Relaxed point defects in C6H12O (Pc)

Each is one defect in a periodic cell, named by the atoms that it adds and removes. Nearby atoms may have rearranged, and its site needn't be the most stable one. Unless it was free, the lattice is the bulk crystal's, which may come from another functional.

Be in place of one C atom (BeC47H96O8, charge -2), loosely relaxed in r2SCAN+rVV10:
152
Lattice="2.4278 6.2837 -7.5582 2.4278 -6.2837 -7.5582 -11.876 0 -0.0187" pbc="T T T"
H -7.128 -0.098 -14.124
H -1.277 -0.582 -13.629
H 2.513 -0.793 -13.18
H -3.56 -0.114 -12.684
H -1.577 1.553 -12.716
H -6.978 -1.613 -12.49
O 0.5 -2.06 -12.106
C 2.342 -0.526 -12.128
H 1.636 0.313 -12.103
H -7.771 0.711 -12.001
H -5.6 1.071 -12.012
H -2.198 -2.511 -11.922
H 0.152 -2.874 -11.655
C -3.681 0.142 -11.622
C -1.737 1.737 -11.637
C -7.243 -1.33 -11.461
C 3.664 -0.148 -11.463
C -4.652 1.319 -11.522
H -0.063 2.843 -11.486
C -2.702 2.917 -11.505
C 2.674 -2.909 -11.394
C 1.726 -1.72 -11.419
H -1.608 -0.35 -11.157
H -4.105 -0.745 -11.138
H -6.314 -1.043 -10.954
C -2.317 0.476 -11.02
O -0.488 2.005 -11.029
H 2.299 2.384 -10.955
H -7.189 -3.395 -10.798
C -7.872 -2.535 -10.763
H -7.122 2.865 -10.834
H -8.41 0.176 -10.451
H -4.89 1.509 -10.464
H -2.837 -3.129 -10.403
H 1.47 -1.408 -10.393
H -2.822 3.126 -10.431
H -2.404 0.64 -9.938
H -0.572 -4.169 -9.847
H -8.022 -2.291 -9.7
H -8.051 3.856 -9.715
H -4.857 -2.214 -9.546
H 1.475 0.579 -9.393
H -0.702 2.156 -9.411
H -5.054 3.915 -9.429
H -8.128 1.655 -8.771
H -2.763 4.852 -8.836
H -8.137 -4.695 -8.689
H 1.648 -3.083 -8.718
H -2.449 -1.63 -8.67
H -4.26 0.24 -8.742
H 1.869 3.435 -8.614
H -5.907 -3.19 -8.53
C -5.119 -2.426 -8.498
H -6.493 -0.749 -8.406
O -0.94 2.089 -8.444
C -5.233 3.777 -8.351
O -0.695 -4.246 -8.266
H 0.763 -0.63 -8.331
C 1.327 0.317 -8.328
H -5.932 2.938 -8.259
H -6.775 5.297 -8.332
H -3.482 -3.837 -8.245
H -8.585 -0.712 -8.154
H -3.429 2.579 -8.091
H -1.149 2.977 -8.072
H -8.942 5.575 -8.078
C -3.885 -2.939 -7.763
C -5.637 -1.145 -7.85
C -2.946 4.653 -7.768
C -5.861 5.05 -7.784
H -1.139 -3.448 -7.696
C 1.489 -3.353 -7.665
C -4.544 -0.084 -7.731
C -9.182 0.109 -7.7
C -8.313 1.375 -7.72
C -3.905 3.468 -7.666
C -9.376 -6.102 -7.613
C -8.414 -4.916 -7.647
C 0.541 -4.545 -7.615
C -2.776 -1.892 -7.641
C 1.667 3.088 -7.583
Be 0.509 1.694 -7.526
H -5.339 -5.453 -7.35
H -7.323 1.138 -7.294
H -2.847 -5.842 -7.225
H 1.015 -2.486 -7.194
H -4.936 0.808 -7.225
O -1.665 4.362 -7.221
H -7.485 -5.173 -7.123
H -8.377 -2.81 -7.099
C -3.56 5.896 -7.143
C -9.048 -3.675 -7.023
C -3.303 -0.606 -7.005
H -2.502 0.144 -6.989
C -8.899 2.594 -6.994
H 1.327 3.983 -7.035
O -1.682 -2.417 -6.946
H -8.102 3.367 -6.936
H -6.02 -1.391 -6.846
H -4.162 -3.231 -6.739
H -6.171 4.851 -6.748
H 0.324 -4.785 -6.558
H -9.314 -0.186 -6.644
H -4.073 3.259 -6.599
H 0.02 1.5 -6.184
H -1.75 4.219 -6.239
H -3.549 -0.834 -5.957
H -9.205 -3.851 -5.948
H -9.087 2.298 -5.946
H -6.225 2.356 -5.653
H -6.361 -3.832 -5.647
H -1.797 -2.332 -5.645
H -0.022 -0.76 -5.541
H -5.835 -0.176 -5.023
H -3.836 1.51 -4.975
H 0.473 -3.266 -4.936
H -9.425 -1.526 -4.891
H 0.391 2.999 -4.861
C -6.488 -3.691 -4.563
C -6.402 2.531 -4.582
O -1.94 -2.255 -4.533
C -0.183 -0.614 -4.466
H -7.932 1.002 -4.507
H -7.111 3.365 -4.53
H -7.18 -2.847 -4.449
H -4.679 -2.476 -4.399
H -0.915 0.197 -4.396
H -10.375 0.693 -4.372
C -6.026 0.114 -3.979
C -7.018 1.275 -3.97
C 0.288 -3.009 -3.883
C -0.741 -1.885 -3.853
C -9.722 -1.323 -3.851
C -4.099 1.73 -3.928
C -5.085 2.893 -3.898
C 1.132 -0.188 -3.814
H -6.464 -0.768 -3.495
H -3.978 -0.343 -3.377
H -8.809 -1.017 -3.322
C -4.702 0.478 -3.306
O -2.87 2.082 -3.293
H -0.225 2.55 -3.286
C -10.282 -2.601 -3.224
H -7.314 1.498 -2.934
H -1.014 -1.698 -2.801
H -10.918 0.11 -2.788
H -4.861 0.678 -2.236
H -1.114 0.71 -1.772
H -7.128 0.215 -1.304
C -1.266 0.51 -0.702
H -1.949 -0.343 -0.621
C -7.318 -0.055 -0.256

Be in place of one C atom (BeC47H96O8), loosely relaxed in r2SCAN+rVV10:
152
Lattice="2.4278 6.2837 -7.5582 2.4278 -6.2837 -7.5582 -11.876 0 -0.0187" pbc="T T T"
H -7.201 -0.2 -14.099
H -1.258 -0.627 -13.627
H 2.539 -0.761 -13.089
H -3.534 -0.167 -12.697
H -1.536 1.544 -12.745
H -6.886 -1.552 -12.34
O 0.587 -2.164 -12.143
H -5.605 1.003 -12.095
C 2.356 -0.558 -12.024
H 1.619 0.255 -11.98
H -2.126 -2.55 -11.95
H -7.787 0.719 -11.855
C -1.767 1.759 -11.692
C -3.681 0.128 -11.649
C -4.671 1.29 -11.6
C -2.753 2.918 -11.613
C 2.758 -2.956 -11.355
C 1.76 -1.806 -11.396
C -8.217 -0.159 -11.356
C -7.213 -1.309 -11.318
H -4.089 -0.751 -11.137
H -1.607 -0.307 -11.131
O -0.515 2.121 -11.091
C -2.336 0.509 -11.038
H 2.192 2.514 -10.954
H -6.315 -1.001 -10.771
H -7.11 -3.386 -10.686
C -7.824 -2.553 -10.673
H -7.207 2.884 -10.738
H -4.928 1.513 -10.553
H -2.891 3.171 -10.551
H -2.747 -3.179 -10.422
H 1.456 -1.572 -10.366
H -8.428 0.15 -10.323
H -0.708 2.253 -10.121
H -0.49 -4.231 -9.959
H -2.456 0.719 -9.965
H -8.036 -2.34 -9.614
H -8.113 3.924 -9.648
H -4.975 -2.339 -9.506
H -5.031 3.938 -9.458
H 1.565 0.175 -9.382
H -2.617 -1.467 -8.882
H -4.598 0.216 -8.873
H -2.724 4.869 -8.847
H 1.699 -3.137 -8.655
H -8.27 1.53 -8.665
H -8.13 -4.798 -8.603
O -0.981 2.189 -8.504
H -5.847 -3.35 -8.362
C -5.146 -2.508 -8.432
C -5.206 3.775 -8.384
O -0.674 -4.238 -8.308
H -6.678 -0.977 -8.343
C 1.27 0.147 -8.32
H -5.889 2.919 -8.312
H 1.476 3.105 -8.285
H -6.762 5.281 -8.319
H -3.367 -3.746 -8.233
H 0.688 -0.779 -8.218
Be 0.189 1.421 -8.169
H -3.404 2.578 -8.171
H -8.994 5.503 -8.075
H -1.205 3.025 -8.013
H -1.033 -3.401 -7.897
C -3.819 -2.863 -7.767
C -2.848 -1.688 -7.829
C -5.759 -1.253 -7.814
C -4.776 -0.085 -7.831
C -2.926 4.649 -7.789
C -5.844 5.024 -7.78
H -8.759 -0.822 -7.747
C -3.875 3.453 -7.711
C -9.433 -6.189 -7.582
C -8.44 -5.03 -7.573
C 0.526 -4.577 -7.599
C 1.511 -3.415 -7.608
C -8.408 1.292 -7.599
C -9.337 0.075 -7.48
H -5.335 -5.486 -7.302
H -2.729 0.38 -7.256
H -5.208 0.791 -7.33
H -2.842 -5.855 -7.21
O -1.59 -2.025 -7.229
C -3.444 -0.448 -7.181
H -7.416 1.014 -7.222
C 1.633 3.054 -7.2
O -1.642 4.351 -7.219
H 1.056 -2.543 -7.126
H -8.128 3.358 -7.067
C -3.545 5.873 -7.139
H -7.534 -5.324 -7.032
H -8.352 -2.942 -6.988
C -9.053 -3.783 -6.943
C -8.851 2.558 -6.863
H -6.051 -1.475 -6.776
H 1.421 4.049 -6.805
H -3.987 -3.109 -6.708
H 0.875 2.41 -6.722
H -6.138 4.801 -6.744
H 0.259 -4.815 -6.554
H -4.037 3.214 -6.649
H -9.602 -0.055 -6.42
H -1.709 -2.055 -6.238
H -1.743 4.236 -6.233
H -3.588 -0.66 -6.112
H -9.244 -3.97 -5.875
H -6.377 -3.906 -5.759
H -8.806 2.383 -5.782
H -6.184 2.342 -5.658
H 0.119 -0.691 -5.541
H -5.839 -0.206 -5.035
H -3.828 1.452 -5.044
H 0.462 -3.167 -4.9
H -9.361 -1.539 -4.79
H 0.542 3.024 -4.829
C -6.521 -3.733 -4.682
H -7.227 -2.898 -4.597
O -1.903 -2.017 -4.603
C -6.348 2.516 -4.584
H -4.748 -2.483 -4.54
C -0.078 -0.48 -4.479
H -7.898 1 -4.476
H -7.035 3.369 -4.512
H -0.793 0.351 -4.436
H -10.188 0.744 -4.26
H -2.313 -2.837 -4.203
H -2.223 3.309 -4.145
C -6.004 0.088 -3.989
C -6.97 1.27 -3.959
C -4.055 1.669 -3.989
C 0.249 -2.898 -3.854
C -0.713 -1.715 -3.862
C -5.014 2.855 -3.923
C -9.679 -1.306 -3.763
C -10.651 -0.129 -3.785
H -6.446 -0.784 -3.493
H -3.953 -0.399 -3.427
O -2.792 1.987 -3.389
C -4.663 0.433 -3.346
H -0.131 2.464 -3.303
C -10.327 -2.548 -3.153
H -8.774 -1.036 -3.207
H -7.245 1.498 -2.918
H -1.001 -1.481 -2.82
H -10.87 0.169 -2.75
H -4.799 0.643 -2.275
H -1.126 0.684 -1.747
H -7.131 0.225 -1.278
C -1.301 0.471 -0.682
H -2.028 -0.351 -0.632
C -7.31 -0.071 -0.235

Be in place of one C atom (BeC47H96O8, charge +2), loosely relaxed in r2SCAN+rVV10:
152
Lattice="2.4278 6.2837 -7.5582 2.4278 -6.2837 -7.5582 -11.876 0 -0.0187" pbc="T T T"
H -0.322 0.091 -14.553
H -7.097 -0.02 -14.353
H -1.373 -0.898 -13.521
H 2.303 -0.654 -13.063
H -7.027 -1.508 -12.685
H -3.275 -0.176 -12.476
H -1.285 1.48 -12.464
H -5.356 1.042 -12.055
H -2.267 -2.477 -12.01
C 2.27 -0.501 -11.976
H -7.824 0.719 -12.039
O 0.449 -2.107 -11.889
H 1.554 0.308 -11.779
C -7.224 -1.316 -11.62
C 2.731 -2.938 -11.536
C 3.672 -0.15 -11.469
C -4.46 1.328 -11.491
C -3.49 0.15 -11.448
C -1.581 1.729 -11.436
C -2.508 2.924 -11.413
C 1.765 -1.78 -11.338
H -6.265 -1.044 -11.161
H 0.154 2.907 -11.226
C -7.775 -2.584 -10.978
H 2.403 2.406 -10.988
H -6.947 2.862 -10.957
H -3.94 -0.71 -10.94
H -1.459 -0.318 -10.791
C -2.172 0.516 -10.757
O -0.284 2.053 -10.781
H -2.89 -3.09 -10.472
H -4.791 1.572 -10.47
H -8.257 0.155 -10.432
H -2.71 3.196 -10.366
H 1.578 -1.629 -10.268
H -0.524 -4.061 -9.893
H -7.871 -2.44 -9.891
H -7.833 3.825 -9.789
H -2.359 0.76 -9.699
H -0.294 2.165 -9.748
H -5.018 -2.373 -9.528
H -5.063 3.949 -9.538
H 1.109 0.495 -9.384
H 1.841 3.907 -9.267
H 1.808 4.559 -8.884
H -2.666 -1.445 -8.829
H -4.762 0.171 -8.836
H -8.513 1.661 -8.73
H -2.634 4.6 -8.665
H -7.945 -4.362 -8.56
H -8.864 -0.805 -8.585
C 1.379 -5.462 -8.503
H 1.791 -2.778 -8.493
C -5.197 -2.58 -8.462
H -6.079 2.965 -8.487
C -5.32 3.756 -8.486
O -0.543 -4.024 -8.401
H -5.856 -3.454 -8.424
H -6.79 -1.121 -8.35
H -6.705 5.419 -8.433
H -3.369 -3.754 -8.253
C 1.082 0.223 -8.322
O 0.026 2.477 -8.314
H 0.348 -0.58 -8.2
H -3.657 2.381 -8.246
H -0.976 -3.27 -7.919
C 2.501 -0.138 -7.87
C -9.24 -5.897 -7.773
C -3.867 -2.898 -7.78
C -2.949 -1.686 -7.796
C -5.868 -1.369 -7.815
C -4.94 -0.156 -7.803
C -4.078 3.268 -7.752
Be 0.676 3.731 -7.836
C -5.86 5.036 -7.849
C -4.78 6.114 -7.751
C 0.662 -4.396 -7.704
C -8.709 1.225 -7.74
C -3.02 4.348 -7.663
C -8.291 -4.721 -7.579
C 1.577 -3.198 -7.501
C 0.727 1.468 -7.504
H -5.175 -5.558 -7.254
H -5.415 0.689 -7.289
H -1.489 3.112 -7.328
H -2.915 0.375 -7.176
H -7.76 1.198 -7.198
O -1.693 -1.984 -7.132
C -3.601 -0.481 -7.14
H 2.232 3.115 -7.058
H 0.741 4.805 -7.072
H -7.403 -5.044 -7.025
C 2.095 2.016 -6.979
C -3.542 5.613 -7.008
H 1.048 -2.416 -6.94
H -9.388 -0.637 -6.912
O -1.909 3.864 -6.866
C -8.989 -3.586 -6.835
H -8.33 -2.714 -6.758
H -6.155 -1.623 -6.783
H -6.247 4.805 -6.844
H 0.371 -4.826 -6.73
H -4.051 -3.174 -6.729
H 0.059 1.227 -6.67
H -4.341 2.97 -6.728
H -1.906 -2.108 -6.192
H -3.763 -0.72 -6.076
H -9.712 1.835 -5.92
H -9.195 -3.914 -5.804
H -6.243 2.322 -5.706
H -6.042 -3.909 -5.622
H 0.171 -0.652 -5.625
H -1.918 4.056 -5.338
H 0.393 3.154 -5.057
H 0.68 -3.416 -4.962
H -9.278 -1.489 -4.959
H -5.793 -0.21 -4.999
H -3.864 1.535 -5.026
C -6.246 -3.719 -4.558
C -6.434 2.514 -4.639
H -7.155 3.34 -4.597
H -6.931 -2.864 -4.524
C -0.02 -0.589 -4.539
H -7.91 0.934 -4.544
H -0.836 0.13 -4.403
H -4.464 -2.494 -4.336
H -10.223 0.727 -4.26
O -1.753 -2.168 -4.202
C -0.521 -1.945 -4.185
C -5.996 0.114 -3.968
C -7.014 1.254 -3.997
C -4.133 1.775 -3.988
C -5.126 2.924 -3.963
C 0.461 -3.042 -3.946
C -9.568 -1.317 -3.913
C -10.604 -0.204 -3.83
H -2.434 3.159 -3.828
H -9.503 2.864 -3.551
H -0.1 2.438 -3.514
H -8.661 -1.01 -3.383
H -6.405 -0.758 -3.444
H -3.938 -0.27 -3.353
O -2.868 2.157 -3.362
C -10.102 -2.608 -3.306
C -4.683 0.536 -3.308
H -7.336 1.488 -2.97
H -10.826 0.017 -2.78
H -4.852 0.767 -2.245
H -0.78 1.235 -1.928
H -6.92 0.144 -1.206
H -1.747 -0.006 -1.116
H -11.147 -0.422 -0.742

Be in place of one C atom (BeC47H96O8, charge -1, atomic moments summing to 0.3 μB), loosely relaxed in r2SCAN+rVV10:
152
Lattice="2.4278 6.2837 -7.5582 2.4278 -6.2837 -7.5582 -11.876 0 -0.0187" pbc="T T T"
H -7.061 -0.081 -14.096
H -1.231 -0.627 -13.647
H 2.56 -0.804 -13.167
H -3.547 -0.149 -12.715
H -1.53 1.522 -12.72
H -6.909 -1.589 -12.396
O 0.545 -2.11 -12.152
C 2.365 -0.553 -12.115
H 1.646 0.276 -12.102
H -5.594 1.044 -12.077
H -2.142 -2.552 -11.944
H -7.765 0.713 -11.931
C -3.684 0.118 -11.658
C -1.732 1.714 -11.654
C -4.654 1.297 -11.574
C -2.704 2.888 -11.544
C 2.706 -2.933 -11.373
C 1.738 -1.755 -11.435
C -7.228 -1.321 -11.378
C 3.661 -0.154 -11.413
H -4.112 -0.766 -11.171
H -1.618 -0.37 -11.156
O -0.48 2.023 -11.05
C -2.332 0.456 -11.038
H 2.236 2.421 -10.918
H -6.325 -1.021 -10.833
H -7.163 -3.393 -10.724
C -7.859 -2.544 -10.712
H -7.172 2.848 -10.746
C -7.882 3.684 -10.699
H -4.905 1.494 -10.521
H -2.835 3.113 -10.476
H -2.774 -3.172 -10.42
H 1.459 -1.46 -10.411
H -8.446 0.161 -10.405
H -2.44 0.638 -9.961
H -0.646 2.103 -10.002
H -0.519 -4.228 -9.923
H -8.053 -2.31 -9.654
H -8.082 3.86 -9.632
H -4.975 -2.32 -9.509
H -5.045 3.916 -9.45
H 1.445 0.595 -9.371
H -2.758 4.856 -8.883
H -2.598 -1.523 -8.765
H -4.508 0.187 -8.804
H -8.289 1.547 -8.762
H 1.662 -3.061 -8.654
O -0.958 2.095 -8.651
H -8.113 -4.623 -8.639
H 0.771 -0.758 -8.501
H -5.909 -3.329 -8.415
C -5.181 -2.51 -8.445
H -6.668 -0.933 -8.361
C 1.194 0.246 -8.351
H 1.617 3.242 -8.432
C -5.209 3.762 -8.373
O -0.663 -4.272 -8.258
H -5.897 2.913 -8.287
H -6.758 5.274 -8.31
H -3.441 -3.799 -8.235
H -3.4 2.565 -8.158
H -1.215 2.923 -8.191
H -8.857 5.634 -8.072
H -8.797 -0.773 -7.888
H -1.069 -3.472 -7.809
C -5.772 -1.248 -7.816
C -4.746 -0.116 -7.775
C -2.922 4.64 -7.816
C -5.838 5.019 -7.774
C -3.886 -2.922 -7.749
C -2.876 -1.777 -7.729
Be -0.099 1.228 -7.728
C -8.418 1.309 -7.696
C -3.871 3.447 -7.71
C -9.32 -6.071 -7.584
C -8.385 -4.865 -7.602
C 0.564 -4.548 -7.577
C 1.499 -3.343 -7.604
C -9.374 0.115 -7.573
H -5.324 -5.49 -7.308
H -5.17 0.77 -7.286
H -7.425 1.008 -7.33
C 1.752 3.214 -7.347
O -1.631 4.352 -7.289
H -2.829 -5.862 -7.242
C -3.533 5.869 -7.161
H -7.454 -5.118 -7.082
H 1.01 -2.485 -7.129
O -1.664 -2.181 -7.088
C -3.46 -0.538 -7.067
H -2.707 0.263 -7.068
H -7.989 3.322 -7.095
C -9.041 -3.649 -6.956
H -8.382 -2.775 -7.003
C -8.8 2.593 -6.958
H 1.643 4.23 -6.961
H 0.904 2.648 -6.904
H -6.097 -1.482 -6.791
H -4.093 -3.206 -6.707
H -6.13 4.806 -6.735
H -4.02 3.224 -6.643
H 0.332 -4.795 -6.526
H -9.595 -0.046 -6.505
H -1.71 4.194 -6.314
H -1.779 -2.172 -6.088
H -3.669 -0.782 -6.015
H -9.211 -3.854 -5.888
H -8.839 2.391 -5.878
H -6.337 -3.869 -5.704
H -6.188 2.332 -5.663
H 0.008 -0.706 -5.447
H -5.842 -0.207 -5.035
H -3.82 1.46 -5.026
H 0.45 -3.21 -4.871
H -9.413 -1.547 -4.796
H 0.455 2.988 -4.837
C -6.478 -3.721 -4.623
C -6.359 2.513 -4.592
H -7.172 -2.877 -4.52
O -1.935 -2.135 -4.491
H -7.91 1 -4.488
H -7.052 3.361 -4.532
H -4.683 -2.506 -4.447
C -0.149 -0.556 -4.368
H -0.87 0.266 -4.293
H -10.286 0.697 -4.254
H -2.234 3.352 -4.165
H -2.325 -2.987 -4.088
C -6.014 0.087 -3.99
C -6.984 1.267 -3.965
C -4.064 1.678 -3.976
C -5.033 2.855 -3.919
C 0.257 -2.971 -3.815
C -0.741 -1.817 -3.768
C -9.705 -1.338 -3.757
C 1.177 -0.177 -3.716
H -6.456 -0.786 -3.496
H -3.966 -0.393 -3.417
O -2.821 2.006 -3.351
C -4.677 0.439 -3.337
H -0.2 2.52 -3.282
H -8.789 -1.058 -3.222
H -7.263 1.497 -2.926
H -1.012 -1.626 -2.714
H -10.87 0.125 -2.692
H -4.819 0.641 -2.265
H -1.067 0.739 -1.732
H -7.136 0.216 -1.289
C -1.213 0.525 -0.664
H -1.898 -0.329 -0.597
C -7.304 -0.076 -0.243

Be in place of one C atom (BeC47H96O8, charge +1, atomic moments summing to 0.7 μB), loosely relaxed in r2SCAN+rVV10:
152
Lattice="2.4278 6.2837 -7.5582 2.4278 -6.2837 -7.5582 -11.876 0 -0.0187" pbc="T T T"
H -7.21 -0.198 -14.104
H -1.251 -0.661 -13.624
H 2.52 -0.797 -13.092
H -3.54 -0.164 -12.708
H -1.52 1.533 -12.74
H -6.908 -1.566 -12.339
O 0.552 -2.135 -12.054
H -5.608 1.02 -12.116
H -2.137 -2.536 -11.963
C 2.342 -0.55 -12.034
H 1.612 0.271 -12.028
H -7.791 0.719 -11.903
C -3.693 0.129 -11.661
C -1.768 1.745 -11.691
C -4.675 1.299 -11.613
C -2.744 2.914 -11.618
C 1.735 -1.77 -11.366
C 3.651 -0.143 -11.364
C 2.724 -2.934 -11.292
C -7.231 -1.301 -11.319
H -4.108 -0.749 -11.151
H -1.629 -0.321 -11.126
O -0.518 2.101 -11.063
C -2.35 0.502 -11.039
H 2.198 2.505 -10.973
H -6.326 -0.986 -10.787
H -7.135 -3.368 -10.655
H -7.196 2.889 -10.746
C -7.841 -2.528 -10.645
H -4.936 1.521 -10.567
H -2.889 3.166 -10.555
H -2.752 -3.164 -10.431
H -8.425 0.196 -10.355
H 1.465 -1.492 -10.318
H -0.739 2.236 -10.109
H -0.496 -4.217 -9.957
H -2.48 0.715 -9.968
H -8.106 3.929 -9.654
H -8.03 -2.305 -9.584
H -4.965 -2.345 -9.501
H -5.039 3.939 -9.474
H 1.484 0.366 -9.407
H -2.627 -1.444 -8.909
H -4.62 0.218 -8.88
H -2.692 4.821 -8.835
H 1.685 -3.122 -8.667
H -8.199 1.483 -8.683
H -8.141 -4.794 -8.612
C -5.128 -2.514 -8.425
O -0.923 2.118 -8.408
C -5.219 3.774 -8.401
O -0.677 -4.223 -8.323
H -5.817 -3.366 -8.347
H -6.672 -1.003 -8.345
C 1.345 0.106 -8.345
H -5.91 2.923 -8.337
H 1.507 2.99 -8.333
H -6.754 5.304 -8.326
H -3.338 -3.734 -8.231
H -3.442 2.54 -8.19
H 0.514 -0.581 -8.135
Be 0.363 1.639 -8.093
H -9 5.515 -8.087
H -1.036 -3.382 -7.92
C -2.836 -1.661 -7.851
H -1.253 2.941 -7.927
C -3.791 -2.85 -7.767
C -5.752 -1.265 -7.807
H -8.761 -0.857 -7.764
C -4.784 -0.081 -7.835
C -2.933 4.599 -7.785
C -5.84 5.025 -7.787
C -3.897 3.421 -7.725
C 2.432 -6.182 -7.568
C -8.448 -5.023 -7.58
C 0.517 -4.564 -7.608
C 1.503 -3.399 -7.619
C -8.357 1.248 -7.621
C -9.323 0.062 -7.497
H -5.294 -5.497 -7.3
O -1.556 -1.971 -7.269
H -2.74 0.407 -7.277
H -5.217 0.791 -7.329
H -2.81 -5.901 -7.206
C -3.443 -0.431 -7.196
H -7.383 0.953 -7.222
C 1.649 2.932 -7.23
O -1.667 4.256 -7.183
H 1.037 -2.533 -7.13
H -8.132 3.332 -7.117
C -3.526 5.837 -7.134
H -7.541 -5.313 -7.04
C -9.061 -3.772 -6.954
H -8.347 -2.939 -7.002
C -8.819 2.509 -6.887
H 1.362 3.932 -6.89
H -6.039 -1.486 -6.767
H -6.137 4.802 -6.751
H -3.948 -3.09 -6.705
H 0.916 2.297 -6.671
H -4.071 3.178 -6.665
H 0.247 -4.797 -6.563
H -9.612 -0.101 -6.449
H -1.681 -2.031 -6.28
H -1.789 4.182 -6.2
H -3.576 -0.645 -6.125
H -9.247 -3.95 -5.885
H -6.364 -3.9 -5.77
H -8.77 2.359 -5.804
H -6.184 2.343 -5.663
H 0.113 -0.705 -5.551
H -5.831 -0.199 -5.035
H -3.822 1.467 -5.049
H 0.474 -3.172 -4.909
H -9.353 -1.546 -4.795
H 0.482 3.024 -4.767
C -6.512 -3.728 -4.693
H -7.21 -2.886 -4.606
O -1.892 -2.036 -4.632
C -6.351 2.52 -4.588
H -4.732 -2.487 -4.541
C -0.082 -0.486 -4.489
H -7.901 0.996 -4.46
H -7.038 3.373 -4.517
H -0.803 0.341 -4.45
H -10.191 0.747 -4.265
H -2.31 -2.845 -4.227
H -2.242 3.308 -4.06
C -5.995 0.097 -3.988
C -6.967 1.274 -3.954
C -4.056 1.685 -3.997
C 0.257 -2.902 -3.865
C -0.715 -1.726 -3.877
C -5.018 2.868 -3.931
C -9.675 -1.305 -3.77
C -10.655 -0.131 -3.795
H -6.431 -0.776 -3.488
H -3.941 -0.385 -3.435
O -2.795 2.014 -3.391
C -4.653 0.446 -3.348
C -10.322 -2.548 -3.16
H -8.773 -1.03 -3.213
H -0.166 2.499 -3.221
H -7.236 1.505 -2.913
H -1.012 -1.489 -2.838
H -10.876 0.168 -2.761
H -4.788 0.654 -2.277
H -1.137 0.689 -1.755
H -7.098 0.21 -1.278
C -1.311 0.479 -0.689
H -2.045 -0.336 -0.637
C -7.284 -0.088 -0.237
